Relaxed point defects in CdSiP2 (Pca21)

Each is one defect in a periodic cell, named by the atoms that it adds and removes. Nearby atoms may have rearranged, and its site needn't be the most stable one. Unless it was free, the lattice is the bulk crystal's, which may come from another functional.

One P vacancy (Cd16P31Si16, charge +3), relaxed in r2SCAN:
63
Lattice="6.6146 -8.026 0 -6.6146 -8.026 0 0 0 -12.817" pbc="T T T"
Cd -0.724 -13.028 -12.813
Cd 2.582 -11.055 -12.812
P -0.964 -9.202 -10.604
P -4.195 -6.854 -10.583
P -0.822 -1.158 -10.573
P 2.468 -6.845 -10.528
P -0.563 -12.858 -10.257
P -3.887 -11.239 -10.287
P -0.584 -4.823 -10.301
P 2.76 -11.226 -10.219
Cd 1.469 -9.108 -10.071
Cd -1.811 -6.965 -9.716
Si 1.533 -5.007 -9.656
Si -1.691 -2.985 -9.676
Si 1.574 -13.056 -9.639
Si -1.757 -11.067 -9.645
Cd -5.053 -9.065 -9.628
Cd 4.869 -7.014 -9.637
P 1.756 -13.285 -7.407
P -1.648 -10.829 -7.401
P 1.681 -5.2 -7.4
P -1.667 -2.892 -7.403
P -1.416 -7.275 -7.176
P -4.687 -8.885 -7.083
P 5.276 -7.169 -7.081
Si -2.561 -9.061 -6.361
Si -5.774 -7.043 -6.404
Cd -2.574 -5.042 -6.354
Cd 4.009 -4.985 -6.363
Cd 0.756 -3.016 -6.354
Cd 0.48 -11.462 -6.322
Si 4.693 -9.112 -6.263
Si 0.404 -6.557 -6.268
P 0.869 -14.87 -4.15
P -2.451 -9.203 -4.127
P 4.235 -9.21 -4.131
P 0.817 -6.803 -4.132
P 0.59 -11.204 -3.856
P -2.73 -4.835 -3.847
P 3.891 -4.834 -3.85
P 0.581 -3.183 -3.829
Si 1.749 -13.043 -3.191
Si -1.57 -11.036 -3.196
Cd -4.838 -9.034 -3.181
Cd 1.759 -9.031 -3.234
Cd 5.115 -6.971 -3.152
Si 1.762 -4.978 -3.168
Si -1.554 -3.045 -3.154
Cd -1.583 -7.012 -3.149
P 1.629 -13.215 -0.96
P -1.668 -10.861 -0.968
P 1.649 -5.185 -0.944
P -1.675 -2.827 -0.932
P -5.231 -8.858 -0.67
P 1.38 -8.854 -0.666
P -1.939 -7.171 -0.647
P 4.692 -7.182 -0.64
Si -0.813 -9.014 -0.05
Cd -4.03 -11.022 -0.017
Si -4.105 -7.024 -0.025
Si 2.534 -7.02 -0.007
Cd -0.717 -5.006 -0.037
Si -0.768 -0.986 -0.02

One P vacancy (Cd16P31Si16, charge -3), loosely relaxed in r2SCAN:
63
Lattice="6.6146 -8.026 0 -6.6146 -8.026 0 0 0 -12.817" pbc="T T T"
Cd -4.002 -11.057 -12.763
Si 2.552 -7.019 -12.804
Cd -0.729 -5.021 -12.8
Si -0.742 -1.006 -12.815
Cd -0.627 -13.025 -12.695
P -4.093 -6.772 -10.621
P -0.801 -9.181 -10.543
P 2.527 -6.808 -10.536
P -0.732 -1.143 -10.542
P 2.845 -11.121 -10.409
P -0.53 -4.791 -10.251
P -3.801 -11.186 -10.219
P -0.373 -12.817 -10.148
Si -1.639 -11.051 -9.573
Cd 1.605 -9.039 -9.582
Cd -1.759 -6.985 -9.55
Cd 4.958 -6.958 -9.569
Si 1.61 -4.979 -9.593
Si -1.698 -2.942 -9.6
Si 1.852 -12.941 -9.468
Cd -4.952 -8.936 -9.532
P 1.66 -5.172 -7.352
P -1.866 -2.951 -7.352
P -1.531 -10.867 -7.328
P -4.736 -8.993 -6.97
P 1.855 -8.766 -7.048
P 5.359 -7.199 -7.032
P -1.576 -7.08 -6.992
Cd -3.9 -5.006 -6.947
Cd 0.528 -3.076 -6.471
Cd 0.887 -11.112 -6.446
Si -2.525 -9.065 -6.428
Si 4.085 -8.998 -6.449
Si 0.661 -6.982 -6.445
Cd 4.066 -5.044 -6.431
Si -5.655 -7 -6.328
P 4.153 -9.213 -4.166
P 0.831 -6.859 -4.166
P 0.809 -14.948 -4.051
P -2.439 -9.229 -4.138
P -2.816 -4.822 -4.07
P 3.856 -4.837 -3.854
P 0.522 -3.241 -3.891
P 0.526 -11.263 -3.848
Cd 1.741 -9.086 -3.268
Cd -1.6 -6.929 -3.286
Si -1.632 -3.077 -3.259
Si 1.732 -13.08 -3.214
Si -1.574 -11.055 -3.166
Cd -4.844 -9.123 -3.219
Cd 5.047 -7.02 -3.161
Si 1.71 -5.03 -3.216
P 1.681 -13.247 -0.972
P 1.653 -5.195 -0.953
P -1.635 -2.834 -0.995
P -1.64 -10.876 -0.904
P -5.203 -8.9 -0.679
P 1.402 -8.838 -0.693
P -1.899 -7.21 -0.715
P 4.729 -7.173 -0.612
Cd 2.62 -11.035 -0.09
Si -0.748 -9.018 0.001
Si -4.048 -7.067 -0.028

One P vacancy (Cd16P31Si16, charge +1), relaxed in r2SCAN:
63
Lattice="6.6146 -8.026 0 -6.6146 -8.026 0 0 0 -12.817" pbc="T T T"
Cd 2.598 -11.059 -12.802
Si 2.525 -7.019 -12.81
P -0.957 -9.187 -10.599
P -4.155 -6.846 -10.573
P -0.85 -1.167 -10.56
P 2.467 -6.836 -10.517
P -0.559 -12.86 -10.265
P -3.88 -11.232 -10.276
P -0.579 -4.815 -10.258
P 2.737 -11.22 -10.219
Cd 1.468 -9.082 -9.938
Si 1.574 -13.061 -9.622
Si -1.743 -11.055 -9.643
Cd -5.07 -9.048 -9.619
Cd -1.781 -6.979 -9.578
Cd 4.864 -7.01 -9.588
Si 1.556 -5.006 -9.597
Si -1.726 -2.989 -9.597
P 1.766 -13.319 -7.388
P -1.614 -10.811 -7.407
P 1.635 -5.202 -7.36
P -1.703 -2.76 -7.354
P -4.681 -8.887 -7.075
P -1.291 -7.23 -7.067
P 5.217 -7.148 -7.055
Si -2.505 -9.007 -6.41
Si 4.021 -8.939 -6.398
Si -5.819 -7.071 -6.409
Si 0.934 -7.124 -6.431
Cd -2.479 -5.016 -6.408
Cd 3.996 -4.961 -6.44
Cd 0.678 -3.01 -6.383
Cd 0.545 -11.404 -6.338
P -2.453 -9.197 -4.151
P 4.156 -9.186 -4.154
P 0.884 -6.854 -4.17
P 0.85 -14.875 -4.149
P -2.727 -4.837 -3.869
P 3.888 -4.812 -3.882
P 0.601 -11.189 -3.847
P 0.561 -3.195 -3.846
Si 1.75 -13.046 -3.207
Si -1.569 -11.025 -3.213
Cd -4.844 -9.051 -3.197
Cd 1.794 -9.007 -3.153
Cd -1.511 -7.006 -3.219
Cd 5.068 -6.981 -3.194
Si 1.756 -5.015 -3.21
Si -1.589 -3.011 -3.204
P 1.638 -13.219 -0.965
P -1.671 -10.853 -0.974
P 1.641 -5.196 -0.966
P -1.668 -2.821 -0.958
P -5.23 -8.857 -0.663
P -1.925 -7.164 -0.682
P 1.378 -8.863 -0.616
P 4.685 -7.182 -0.649
Cd -0.72 -13.028 -0.008
Cd -4.034 -11.042 -0.014
Si -0.809 -9.006 -0.04
Si -4.085 -7.025 -0.023
Cd -0.717 -4.993 0
Si -0.776 -0.988 -0.01

One P vacancy (Cd16P31Si16, charge -1), loosely relaxed in r2SCAN:
63
Lattice="6.6146 -8.026 0 -6.6146 -8.026 0 0 0 -12.817" pbc="T T T"
Cd -0.685 -13.018 -12.767
Cd -3.978 -11.04 -12.807
Cd -0.706 -4.995 -12.811
Si -0.752 -0.997 -12.803
Si -4.083 -6.953 -12.707
P -0.832 -9.18 -10.569
P 2.517 -6.78 -10.57
P -0.782 -1.142 -10.53
P 2.812 -11.068 -10.424
P -4.186 -6.669 -10.422
P -0.564 -4.79 -10.262
P -0.478 -12.782 -10.229
P -3.87 -11.159 -10.249
Si -1.723 -11.032 -9.627
Cd 1.583 -8.973 -9.635
Cd -1.771 -6.987 -9.619
Cd 4.933 -6.946 -9.579
Si 1.578 -4.978 -9.624
Si -1.732 -2.95 -9.61
Cd -5.015 -8.939 -9.531
Si 1.663 -12.723 -9.416
P -1.57 -10.927 -7.38
P 1.658 -5.213 -7.38
P -1.84 -2.957 -7.344
P 1.911 -8.825 -7.082
P -1.524 -7.17 -7.055
P -4.705 -8.982 -6.973
P 5.41 -7.201 -7.044
Cd 0.893 -11.234 -6.682
Cd -3.387 -5.215 -6.636
Si -2.516 -9.106 -6.417
Si 4.13 -9.002 -6.438
Si 0.685 -7.017 -6.441
Cd 4.047 -5.099 -6.444
Cd 0.573 -3.098 -6.434
Si -5.603 -7.008 -6.239
P 4.148 -9.213 -4.166
P 0.813 -6.866 -4.165
P -2.431 -9.251 -4.147
P 0.833 -14.992 -3.979
P 0.58 -11.333 -4
P -2.795 -4.852 -3.987
P 3.86 -4.866 -3.882
P 0.555 -3.214 -3.868
Cd 1.72 -9.12 -3.301
Si -1.601 -3.044 -3.256
Si 1.738 -13.11 -3.176
Si -1.543 -11.09 -3.248
Cd -1.593 -6.988 -3.214
Cd 5.042 -7.032 -3.155
Si 1.718 -5.035 -3.223
Cd -4.797 -9.133 -3.099
P -1.617 -10.861 -0.99
P 1.658 -5.174 -0.971
P -1.64 -2.828 -0.997
P 1.66 -13.187 -0.935
P 1.367 -8.808 -0.731
P -5.187 -8.824 -0.558
P -1.944 -7.163 -0.641
P 4.714 -7.18 -0.62
Cd 2.602 -10.969 -0.113
Si -0.774 -8.999 -0.025
Si 2.54 -7.006 -0.017

One P vacancy (Cd16P31Si16, charge +2, atomic moments summing to 0.4 μB), loosely relaxed in r2SCAN:
63
Lattice="6.6146 -8.026 0 -6.6146 -8.026 0 0 0 -12.817" pbc="T T T"
Cd 2.59 -11.055 -12.805
P -0.959 -9.197 -10.606
P -4.182 -6.852 -10.582
P -0.844 -1.169 -10.563
P 2.475 -6.846 -10.524
P -0.561 -12.859 -10.263
P -3.885 -11.238 -10.276
P -0.583 -4.825 -10.286
P 2.754 -11.227 -10.22
Cd 1.474 -9.102 -10.016
Cd -1.801 -6.972 -9.673
Si 1.574 -13.056 -9.633
Si -1.749 -11.062 -9.643
Cd -5.071 -9.059 -9.629
Cd 4.874 -7.014 -9.598
Si 1.54 -5.014 -9.639
Si -1.706 -2.996 -9.62
P 1.757 -13.299 -7.403
P -1.63 -10.82 -7.402
P 1.696 -5.2 -7.39
P -1.576 -2.841 -7.376
P -4.673 -8.88 -7.089
P -1.425 -7.218 -7.13
P 5.268 -7.179 -7.066
Si -2.538 -9.039 -6.38
Si 4.269 -9.047 -6.371
Si -5.792 -7.058 -6.407
Cd -2.556 -4.961 -6.387
Cd 4.048 -5.004 -6.399
Cd 0.516 -11.432 -6.326
Si 0.532 -6.695 -6.303
Cd 0.775 -3.002 -6.349
P 0.868 -14.874 -4.15
P -2.451 -9.203 -4.138
P 4.197 -9.205 -4.144
P 0.84 -6.828 -4.127
P -2.723 -4.834 -3.863
P 3.897 -4.83 -3.865
P 0.594 -11.205 -3.847
P 0.577 -3.194 -3.829
Si 1.757 -13.048 -3.199
Si -1.568 -11.034 -3.203
Cd -4.841 -9.042 -3.186
Cd 1.806 -9.043 -3.199
Cd -1.569 -7.011 -3.174
Cd 5.097 -6.99 -3.18
Si 1.771 -4.99 -3.18
Si -1.568 -3.023 -3.179
P 1.633 -13.215 -0.963
P -1.671 -10.864 -0.97
P 1.646 -5.197 -0.95
P -1.671 -2.827 -0.945
P -5.232 -8.863 -0.664
P 1.376 -8.859 -0.651
P -1.936 -7.17 -0.657
P 4.693 -7.19 -0.649
Si -0.811 -9.014 -0.05
Cd -0.724 -13.035 -0.003
Cd -4.032 -11.036 -0.011
Si -4.102 -7.025 -0.026
Si 2.536 -7.027 -0.002
Cd -0.717 -5.001 -0.022
Si -0.773 -0.994 -0.009

One P vacancy (Cd16P31Si16, charge -2, atomic moments summing to 0.4 μB), loosely relaxed in r2SCAN:
63
Lattice="6.6146 -8.026 0 -6.6146 -8.026 0 0 0 -12.817" pbc="T T T"
Cd -3.989 -11.056 -12.774
Si -4.05 -7.035 -12.809
Si 2.554 -7.015 -12.813
Cd -0.719 -5.013 -12.805
Si -0.74 -1.009 -12.814
Cd -0.64 -13.026 -12.71
P -0.8 -9.187 -10.557
P -4.103 -6.763 -10.57
P 2.53 -6.802 -10.546
P -0.74 -1.146 -10.538
P 2.845 -11.106 -10.425
P -0.536 -4.791 -10.257
P -0.386 -12.821 -10.162
P -3.806 -11.19 -10.226
Si -1.646 -11.053 -9.594
Cd 1.605 -9.024 -9.609
Cd -1.738 -6.995 -9.577
Cd 4.955 -6.961 -9.573
Si 1.604 -4.984 -9.605
Si -1.704 -2.944 -9.606
Si 1.83 -12.896 -9.486
Cd -4.963 -8.955 -9.537
P 1.652 -5.181 -7.363
P -1.548 -10.886 -7.348
P -1.864 -2.947 -7.348
P 1.876 -8.769 -7.068
P -4.732 -8.973 -6.975
P 5.361 -7.189 -7.034
P -1.581 -7.099 -7.01
Cd -3.778 -5.095 -6.947
Cd 0.538 -3.076 -6.452
Cd 0.858 -11.08 -6.43
Si -2.534 -9.074 -6.424
Si 4.097 -8.994 -6.442
Si 0.652 -6.98 -6.441
Cd 4.047 -5.054 -6.432
Si -5.665 -6.998 -6.272
P 4.144 -9.205 -4.165
P 0.813 -6.857 -4.163
P -2.441 -9.233 -4.142
P -2.82 -4.827 -4.074
P 0.809 -14.964 -4.007
P 0.549 -11.289 -3.854
P 3.852 -4.849 -3.863
P 0.526 -3.23 -3.879
Cd 1.734 -9.081 -3.267
Cd -1.613 -6.938 -3.273
Si -1.633 -3.064 -3.267
Si 1.747 -13.099 -3.189
Si -1.575 -11.067 -3.192
Cd -4.83 -9.131 -3.175
Si 1.708 -5.029 -3.216
Cd 5.037 -7.021 -3.149
P 1.681 -13.229 -0.951
P 1.656 -5.19 -0.957
P -1.634 -2.835 -1.003
P -1.63 -10.877 -0.934
P 1.395 -8.828 -0.701
P -1.906 -7.196 -0.698
P -5.191 -8.881 -0.638
P 4.73 -7.176 -0.608
Cd 2.62 -11.01 -0.106
Si -0.752 -9.016 -0.014

One Cd vacancy (Cd15P32Si16, charge -2), loosely relaxed in r2SCAN:
63
Lattice="6.6146 -8.026 0 -6.6146 -8.026 0 0 0 -12.817" pbc="T T T"
P -0.862 -9.204 -10.563
P -4.154 -6.847 -10.557
P 2.441 -6.831 -10.579
P -0.858 -1.167 -10.572
P -0.532 -4.765 -10.471
P -0.559 -12.85 -10.271
P -3.865 -11.231 -10.288
P 2.762 -11.22 -10.276
Cd -1.7 -6.9 -9.717
Si 1.589 -13.036 -9.628
Si -1.737 -11.035 -9.62
Cd -5.07 -9.057 -9.638
Cd 1.543 -9.049 -9.639
Cd 4.828 -7.002 -9.638
Si 1.518 -5.003 -9.643
Si -1.692 -3.048 -9.641
P 1.671 -13.221 -7.374
P -1.648 -10.849 -7.365
P 1.656 -5.196 -7.39
P -1.639 -2.826 -7.381
P -4.692 -8.862 -7.072
P 1.92 -8.856 -7.075
P -1.375 -7.179 -7.121
P 5.226 -7.185 -7.076
Si 0.774 -15.054 -6.42
Cd 0.719 -11.045 -6.404
Si -2.521 -9.002 -6.417
Si 4.087 -9.028 -6.412
Si 0.769 -7.021 -6.416
Cd -2.573 -5.007 -6.401
Cd 4.004 -5.003 -6.405
Cd 0.711 -3.031 -6.4
P 0.847 -14.871 -4.151
P 0.831 -6.838 -4.154
P -2.434 -9.167 -4.143
P 4.15 -9.207 -4.143
P -2.736 -4.814 -3.856
P 3.851 -4.823 -3.855
P 0.561 -3.197 -3.863
P 0.554 -11.223 -3.849
Si 1.743 -13.039 -3.197
Si -1.594 -11.034 -3.202
Cd -4.842 -9.055 -3.185
Cd 1.753 -9.031 -3.18
Cd 5.06 -6.999 -3.186
Cd -1.53 -6.966 -3.055
Si 1.714 -5.018 -3.144
Si -1.567 -2.996 -3.137
P 1.648 -13.234 -0.957
P -1.724 -10.862 -0.963
P 1.378 -5.251 -0.948
P -1.492 -2.961 -0.904
P 4.655 -7.187 -0.651
P -5.227 -8.857 -0.648
P 1.39 -8.922 -0.637
P -1.834 -7.079 -0.529
Si 2.459 -7.002 -0.05
Cd -0.724 -13.033 -0.023
Cd 2.737 -11.08 -0.042
Si -0.815 -9.01 -0.031
Si -4.028 -7.044 -0.021
Cd 2.47 -3.128 -0.049
Si -0.802 -1.022 -0.041

One Cd vacancy (Cd15P32Si16, charge -1, atomic moments summing to 0.5 μB), loosely relaxed in r2SCAN:
63
Lattice="6.6146 -8.026 0 -6.6146 -8.026 0 0 0 -12.817" pbc="T T T"
Si -4.014 -7.011 -12.807
P -0.866 -9.203 -10.552
P 2.441 -6.837 -10.561
P -0.854 -1.164 -10.563
P -4.142 -6.843 -10.54
P -0.537 -4.762 -10.485
P -0.56 -12.851 -10.266
P -3.874 -11.228 -10.275
P 2.759 -11.214 -10.266
Cd -1.69 -6.896 -9.699
Si 1.589 -13.032 -9.619
Si -1.739 -11.039 -9.612
Cd -5.069 -9.051 -9.625
Cd 1.539 -9.05 -9.623
Cd 4.835 -6.999 -9.624
Si 1.512 -5.005 -9.64
Si -1.691 -3.046 -9.636
P 1.667 -13.216 -7.369
P -1.652 -10.854 -7.36
P 1.647 -5.197 -7.39
P -1.639 -2.829 -7.379
P -4.696 -8.856 -7.068
P 1.919 -8.86 -7.069
P -1.381 -7.178 -7.116
P 5.219 -7.181 -7.068
Si 0.77 -15.05 -6.422
Cd 0.715 -11.044 -6.405
Si -2.525 -9.004 -6.425
Si 4.088 -9.03 -6.416
Si 0.764 -7.026 -6.425
Cd -2.578 -5.005 -6.408
Cd 3.993 -5.003 -6.405
Cd 0.714 -3.022 -6.419
P 0.839 -14.868 -4.153
P 0.824 -6.851 -4.161
P -2.445 -9.179 -4.15
P 4.143 -9.204 -4.144
P 0.545 -11.227 -3.851
P -2.743 -4.814 -3.862
P 0.554 -3.176 -3.879
P 3.833 -4.831 -3.845
Si 1.736 -13.039 -3.206
Si -1.603 -11.041 -3.209
Cd -4.841 -9.043 -3.194
Cd 1.748 -9.041 -3.193
Cd 5.058 -7 -3.198
Si 1.678 -5.011 -3.193
Si -1.573 -2.995 -3.161
Cd -1.543 -6.974 -3.114
P 1.66 -13.228 -0.96
P -1.728 -10.885 -0.964
P 1.435 -5.215 -0.959
P -1.463 -2.952 -0.916
P -5.203 -8.823 -0.655
P 4.644 -7.174 -0.663
P 1.412 -8.95 -0.643
P -1.809 -7.137 -0.583
Cd -0.709 -13.039 -0.01
Cd 2.752 -11.109 -0.014
Si -0.796 -9.055 -0.013
Si 2.436 -7.026 -0.016
Cd 2.484 -3.082 -0.014
Si -0.794 -1.004 -0.021

One Si vacancy (Cd16P32Si15, charge -4), loosely relaxed in r2SCAN:
63
Lattice="6.6146 -8.026 0 -6.6146 -8.026 0 0 0 -12.817" pbc="T T T"
P -0.876 -1.296 -10.726
P -0.838 -9.225 -10.575
P -4.144 -6.862 -10.587
P 2.47 -6.808 -10.593
P -0.564 -12.895 -10.278
P -3.863 -11.209 -10.29
P 2.788 -11.239 -10.267
P -0.565 -4.805 -10.254
Si 1.59 -13.053 -9.651
Cd -5.223 -9.058 -9.671
Cd 1.587 -9.048 -9.687
Cd 4.911 -7.174 -9.71
Cd -1.758 -6.993 -9.664
Si -1.73 -11.074 -9.645
Si 1.58 -5.009 -9.64
Si -1.677 -2.936 -9.556
P 1.63 -13.244 -7.387
P -1.65 -10.872 -7.38
P 1.658 -5.189 -7.377
P -1.687 -2.878 -7.298
P -4.695 -8.859 -7.097
P 1.921 -8.859 -7.093
P -1.379 -7.215 -7.093
P 5.22 -7.227 -7.09
Si 0.751 -15.073 -6.396
Cd 0.718 -11.05 -6.413
Si -2.538 -9.038 -6.417
Si 4.076 -9.05 -6.373
Si 0.777 -7.029 -6.415
Cd -2.636 -5.065 -6.415
Cd 4.028 -5.046 -6.412
Cd 0.698 -3.01 -6.393
P 0.792 -14.888 -4.133
P -2.474 -9.207 -4.15
P 4.159 -9.249 -4.133
P 0.855 -6.829 -4.149
P 0.569 -11.221 -3.861
P -2.78 -4.879 -3.897
P 3.875 -4.838 -3.864
P 0.533 -3.172 -3.863
Si 1.718 -13.07 -3.185
Si -1.576 -11.041 -3.204
Cd 1.787 -9.039 -3.151
Cd -1.541 -7.009 -3.15
Si 1.722 -4.958 -3.2
Si -1.621 -3.088 -3.103
Cd -4.851 -9.028 -3.031
Cd 5.019 -7.051 -3.008
P -1.626 -10.854 -0.962
P 1.597 -5.098 -0.973
P -1.547 -2.576 -0.988
P 1.653 -13.203 -0.947
P 1.426 -8.812 -0.625
P -5.342 -8.745 -0.582
P -1.816 -7.101 -0.605
P 4.688 -7.343 -0.528
Cd -0.811 -13.16 -0.075
Cd 2.77 -11.03 -0.073
Cd -4.063 -10.861 -0.082
Si -4.033 -7.08 -0.091
Si 2.596 -6.906 -0.083
Cd -0.779 -4.775 -0.05
Si -0.735 -8.994 -0.041

One Si vacancy (Cd16P32Si15, charge -3, atomic moments summing to 0.5 μB), relaxed in r2SCAN:
63
Lattice="6.6146 -8.026 0 -6.6146 -8.026 0 0 0 -12.817" pbc="T T T"
P -0.888 -1.277 -10.742
P -0.841 -9.211 -10.57
P -4.142 -6.851 -10.594
P 2.466 -6.833 -10.567
P -0.574 -12.898 -10.253
P -3.874 -11.212 -10.277
P 2.789 -11.236 -10.273
P -0.577 -4.788 -10.259
Si 1.59 -13.045 -9.651
Cd 1.576 -9.067 -9.66
Cd -5.228 -9.04 -9.688
Cd 4.918 -7.173 -9.681
Cd -1.758 -6.981 -9.656
Si -1.734 -11.063 -9.643
Si 1.566 -5.014 -9.64
Si -1.689 -2.916 -9.558
P 1.635 -13.239 -7.394
P -1.652 -10.865 -7.384
P 1.662 -5.195 -7.381
P -1.68 -2.877 -7.302
P -4.706 -8.858 -7.104
P 1.913 -8.866 -7.08
P -1.38 -7.22 -7.092
P 5.218 -7.22 -7.075
Si 0.755 -15.066 -6.404
Cd 0.711 -11.058 -6.407
Si 4.074 -9.052 -6.382
Si -2.55 -9.039 -6.421
Si 0.775 -7.031 -6.415
Cd -2.629 -5.063 -6.423
Cd 4.027 -5.035 -6.412
Cd 0.706 -3.017 -6.392
P -2.48 -9.216 -4.153
P 0.813 -14.895 -4.142
P 4.151 -9.27 -4.143
P 0.842 -6.851 -4.144
P 0.563 -11.227 -3.852
P -2.781 -4.883 -3.905
P 3.876 -4.847 -3.855
P 0.547 -3.189 -3.853
Si 1.72 -13.071 -3.187
Si -1.581 -11.042 -3.198
Cd 1.781 -9.05 -3.158
Cd -1.558 -7.017 -3.156
Si 1.724 -4.992 -3.202
Cd -4.855 -9.034 -3.051
Cd 5.04 -7.078 -3.112
Si -1.614 -3.099 -3.122
P -1.673 -10.843 -0.954
P 1.636 -5.134 -0.96
P -1.514 -2.57 -1.009
P 1.662 -13.2 -0.946
P 1.427 -8.864 -0.618
P -5.331 -8.725 -0.603
P 4.681 -7.188 -0.609
P -1.8 -7.101 -0.605
Cd 2.813 -11.052 -0.065
Si -4.024 -7.063 -0.085
Cd -0.741 -13.057 -0.015
Cd -4.103 -10.873 -0.044
Si -0.743 -9.001 -0.031
Si 2.549 -6.977 -0.03
Cd -0.767 -4.776 -0.046

One interstitial P atom (Cd16P33Si16, charge +1), loosely relaxed in r2SCAN:
65
Lattice="6.6146 -8.026 0 -6.6146 -8.026 0 0 0 -12.817" pbc="T T T"
Cd -3.996 -11.051 -12.789
Si -4.045 -7.017 -12.81
Cd -0.707 -5.005 -12.803
Cd -0.708 -13.083 -12.675
P 1.867 -6.897 -10.773
P -0.766 -1.444 -10.724
P -0.862 -9.275 -10.553
P -4.098 -6.824 -10.548
P 2.772 -11.235 -10.283
Cd 4.075 -7.757 -10.252
P -3.913 -11.194 -10.228
P -0.581 -4.922 -10.237
P -0.541 -12.831 -10.034
Si -1.716 -3.115 -9.652
Cd -5.137 -8.924 -9.56
Cd -1.744 -7.082 -9.564
Si 1.56 -4.997 -9.61
Si 1.667 -13.035 -9.542
Si -1.815 -11.005 -9.522
Cd 1.452 -9.2 -9.527
P -0.73 -14.756 -8.989
P 1.707 -5.177 -7.382
P -1.558 -2.728 -7.431
P 1.779 -13.154 -7.302
P -1.58 -10.746 -7.313
P 1.975 -8.795 -7.073
P -4.639 -8.792 -7.016
P -1.349 -7.13 -7.034
P 5.358 -6.929 -6.877
Si 4.155 -8.929 -6.487
Cd 0.793 -11.004 -6.368
Si 0.809 -6.982 -6.404
Cd -2.472 -4.903 -6.392
Cd 0.783 -2.977 -6.438
Cd -2.636 -12.826 -6.339
Si -2.487 -8.95 -6.341
Si -5.686 -6.94 -6.269
P 4.237 -9.128 -4.215
P -2.394 -9.163 -4.084
P 0.892 -6.806 -4.15
P 0.939 -14.846 -4.03
P -2.711 -4.797 -3.856
P 0.611 -3.148 -3.902
P 0.6 -11.202 -3.83
P 3.912 -4.794 -3.818
Cd 1.827 -9.022 -3.269
Si -1.534 -2.98 -3.283
Si -1.532 -11.017 -3.155
Cd -4.774 -9.051 -3.16
Cd -1.485 -6.948 -3.17
Cd 5.132 -6.949 -3.158
Si 1.758 -4.96 -3.224
Si 1.782 -12.99 -3.14
P -1.648 -2.853 -1.055
P 1.638 -5.161 -1.002
P 1.65 -13.211 -0.9
P -1.626 -10.897 -0.904
P 1.392 -8.902 -0.721
P -5.176 -8.861 -0.646
P -1.889 -7.198 -0.642
P 4.698 -7.197 -0.611
Si 2.464 -7.035 -0.122
Si -0.74 -1.063 -0.111
Cd 2.639 -11.034 -0.017
Si -0.757 -9.04 -0.008

One interstitial P atom (Cd16P33Si16, charge +3), loosely relaxed in r2SCAN:
65
Lattice="6.6146 -8.026 0 -6.6146 -8.026 0 0 0 -12.817" pbc="T T T"
Cd -0.794 -13.001 -12.803
Cd -3.967 -11.038 -12.782
Si -0.753 -9.056 -12.763
P -2.436 -5.675 -11.53
P 2.459 -6.946 -10.575
P -4.163 -6.824 -10.601
P -0.794 -1.195 -10.589
P -0.834 -9.345 -10.535
P -0.627 -4.83 -10.399
P -0.597 -12.91 -10.259
P -3.911 -11.303 -10.263
P 2.705 -11.217 -10.283
Si 1.518 -12.999 -9.56
Si -1.779 -11.13 -9.561
Cd 4.842 -7.064 -9.603
Si 1.612 -5.153 -9.606
Si -1.777 -2.98 -9.626
Cd -5.061 -9.16 -9.519
Cd 1.526 -9.082 -9.537
Cd -1.583 -7.281 -9.382
P 1.67 -13.224 -7.351
P 1.638 -5.209 -7.382
P -1.623 -2.831 -7.392
P -1.649 -10.848 -7.34
P 5.227 -7.19 -7.094
P 1.923 -8.883 -7.042
P -4.68 -8.847 -7.038
P -1.382 -7.142 -6.929
Si 0.759 -15.05 -6.416
Cd 0.71 -11.058 -6.396
Si -2.528 -9.017 -6.365
Si 4.098 -9.02 -6.441
Si 0.814 -7.044 -6.385
Cd 4.035 -5.018 -6.447
Cd -2.611 -4.944 -6.377
Cd 0.728 -3.015 -6.411
P 0.836 -14.867 -4.16
P 4.177 -9.176 -4.185
P -2.436 -9.149 -4.086
P 0.903 -6.845 -4.132
P 0.572 -11.196 -3.857
P 3.908 -4.793 -3.912
P 0.563 -3.197 -3.864
P -2.766 -4.804 -3.833
Cd -4.862 -9.045 -3.28
Si 1.791 -4.991 -3.264
Si -1.586 -2.976 -3.251
Si 1.696 -13.03 -3.23
Si -1.559 -11.013 -3.217
Cd 1.804 -9.059 -3.231
Cd 5.067 -6.974 -3.22
Cd -1.494 -6.903 -3.248
P 1.55 -13.237 -0.989
P -1.672 -10.807 -0.974
P 1.854 -5.207 -1.027
P -1.795 -2.737 -1.016
P -5.281 -8.967 -0.724
P 1.349 -8.847 -0.693
P 4.691 -7.174 -0.673
P -1.96 -7.107 -0.406
Cd -0.374 -4.626 -0.312
Si -4.28 -7.101 -0.123
Cd 2.479 -11.052 -0.011
Si 5.802 -9.003 -0.036
Si 2.547 -7.081 -0.014
